Relaxed structures: I4/mmm La2BiO2(101) on Cmcm NiB(111)

1 cell of La2BiO2(101) on 2 of NiB(111), with [010] along [10-1]; the film is strained by +3.4% and +2.2% in the plane and −2.7% along its normal. The learned potential PET-MAD placed the film on the substrate, for up to three pairs of terminations. DFT then relaxed up to 6 Å on each side of the interface, with the rest of the substrate held and the rest of the film rigid, and the same atoms of each slab alone.

The interface (24 B, 3 Bi, 6 La, 24 Ni and 6 O atoms), relaxed in r2SCAN+rVV10:
63
Lattice="1.0756 4.0068 0 -7.8615 0 0 0 0 35.84" pbc="T T F"
B -7.123 1.621 7.055
B -3.193 1.621 7.055
Ni -3.121 3.685 7.234
Ni 0.81 3.685 7.234
B -6.149 0.248 7.502
B -2.218 0.248 7.502
Ni -5.097 2.09 7.541
Ni -1.166 2.09 7.541
B -5.989 3.424 8.937
B -2.059 3.424 8.937
Ni -7.059 1.531 9.175
Ni -3.128 1.531 9.175
Ni -4.032 3.932 9.574
Ni -0.102 3.932 9.574
B -5.069 2.07 9.684
B -1.138 2.07 9.684
B -6.003 1.225 10.973
B -2.072 1.225 10.973
Ni -5.993 3.361 11.108
Ni -2.062 3.361 11.108
Ni -4.01 1.735 11.532
Ni -0.079 1.735 11.532
B -4.006 3.881 11.689
B -0.075 3.881 11.689
B -4.931 3.038 12.959
B -1.001 3.038 12.959
Ni -6.003 1.177 13.116
Ni -2.072 1.177 13.116
Ni -6.878 3.562 13.525
Ni -2.94 3.553 13.537
B -4.005 1.685 13.677
B -0.066 1.695 13.691
B -1.025 0.85 14.941
B -4.942 0.847 14.97
Ni -4.926 2.987 15.049
Ni -1.005 2.984 15.101
Ni -6.888 1.352 15.531
Ni -2.967 1.38 15.515
B -6.902 3.5 15.685
B -2.979 3.51 15.745
B 0.06 2.671 17.043
Ni -4.91 0.85 17.139
Ni -1.024 0.843 17.075
B -3.873 2.677 17.165
Ni -5.818 3.216 17.332
Ni -1.889 3.204 17.465
B -2.905 1.286 17.673
B -6.851 1.343 17.966
O -6.968 1.307 19.37
La 0.319 3.61 19.858
La -4.956 0.749 20.619
O -5.497 3.051 20.991
Bi -1.655 1.997 22.064
O -5.459 0.885 22.898
La -5.991 3.174 23.352
La -3.706 0.417 24.514
O -4.267 2.706 24.813
Bi -0.324 1.626 25.99
O -4.249 0.555 26.76
La -4.819 2.86 27.171
La -2.742 0.15 28.494
O -3.181 2.412 28.707
Bi -7.385 1.414 28.875

The strained slab of I4/mmm La2BiO2(101) alone (3 Bi, 6 La and 6 O atoms), relaxed in r2SCAN+rVV10:
15
Lattice="1.0756 4.0068 0 -7.8615 0 0 0 0 23.04" pbc="T T F"
O -6.676 1.197 6.749
La 0.73 3.469 7.19
La -4.898 0.718 8.274
O -5.438 3.012 8.591
Bi -1.628 1.97 9.24
O -5.492 0.877 10.485
La -6.027 3.168 10.91
La -3.654 0.388 11.987
O -4.215 2.678 12.286
Bi -0.272 1.597 13.464
O -4.197 0.527 14.234
La -4.767 2.831 14.644
La -2.69 0.121 15.967
O -3.129 2.384 16.18
Bi -7.333 1.385 16.348

The interface (24 B, 3 Bi, 6 La, 24 Ni and 6 O atoms), relaxed in r2SCAN+rVV10:
63
Lattice="1.0756 4.0068 0 -7.8615 0 0 0 0 35.84" pbc="T T F"
B -7.123 1.621 6.751
B -3.193 1.621 6.751
Ni -3.121 3.685 6.93
Ni 0.81 3.685 6.93
B -6.149 0.248 7.198
B -2.218 0.248 7.198
Ni -5.097 2.09 7.237
Ni -1.166 2.09 7.237
B -5.989 3.424 8.633
B -2.059 3.424 8.633
Ni -7.059 1.531 8.87
Ni -3.128 1.531 8.87
Ni -4.032 3.932 9.27
Ni -0.102 3.932 9.27
B -5.069 2.07 9.38
B -1.138 2.07 9.38
B -6.003 1.225 10.669
B -2.072 1.225 10.669
Ni -5.993 3.361 10.804
Ni -2.062 3.361 10.804
Ni -4.01 1.735 11.228
Ni -0.079 1.735 11.228
B -4.006 3.881 11.385
B -0.075 3.881 11.385
B -4.931 3.038 12.655
B -1.001 3.038 12.655
Ni -6.003 1.177 12.812
Ni -2.072 1.177 12.812
Ni -6.871 3.562 13.216
Ni -2.939 3.554 13.244
B -4.012 1.695 13.372
B -0.075 1.706 13.388
B -1.015 0.852 14.628
B -4.936 0.846 14.665
Ni -4.922 3.006 14.79
Ni -1.01 2.989 14.841
Ni -6.877 1.384 15.202
Ni -2.958 1.387 15.165
B -6.892 3.511 15.385
B -2.928 3.512 15.475
B 0.016 2.692 16.745
Ni -4.933 0.828 16.796
Ni -1.051 0.831 16.753
B -3.888 2.681 16.785
Ni -5.845 3.266 17.11
B -2.944 1.283 17.249
Ni -1.915 3.207 17.319
B -6.923 1.338 17.373
Bi -5.628 1.847 19.416
O -1.553 2.948 19.529
La -1.062 0.646 19.741
La -3.125 3.355 21.16
O -2.597 1.067 21.538
Bi -6.685 2.197 22.407
O -2.647 3.234 23.483
La -2.059 0.928 23.822
La -4.484 3.731 24.834
O -3.934 1.434 25.283
Bi -0.159 2.552 26.701
O -3.952 3.59 27.201
La -3.402 1.29 27.506
La -6.645 0.016 28.68
O -5.127 1.758 29.092

The strained slab of I4/mmm La2BiO2(101) alone (3 Bi, 6 La and 6 O atoms), relaxed in r2SCAN+rVV10:
15
Lattice="1.0756 4.0068 0 -7.8615 0 0 0 0 23.04" pbc="T T F"
Bi -5.747 1.955 6.705
O -1.529 2.953 6.837
La -1.094 0.688 7.07
La -3.13 3.386 8.407
O -2.544 1.08 8.822
Bi -6.575 2.177 9.554
O -2.611 3.248 10.745
La -2.031 0.943 11.104
La -4.444 3.742 12.076
O -3.894 1.445 12.525
Bi -0.119 2.563 13.943
O -3.912 3.6 14.443
La -3.362 1.301 14.748
La -6.605 0.027 15.922
O -5.087 1.769 16.334
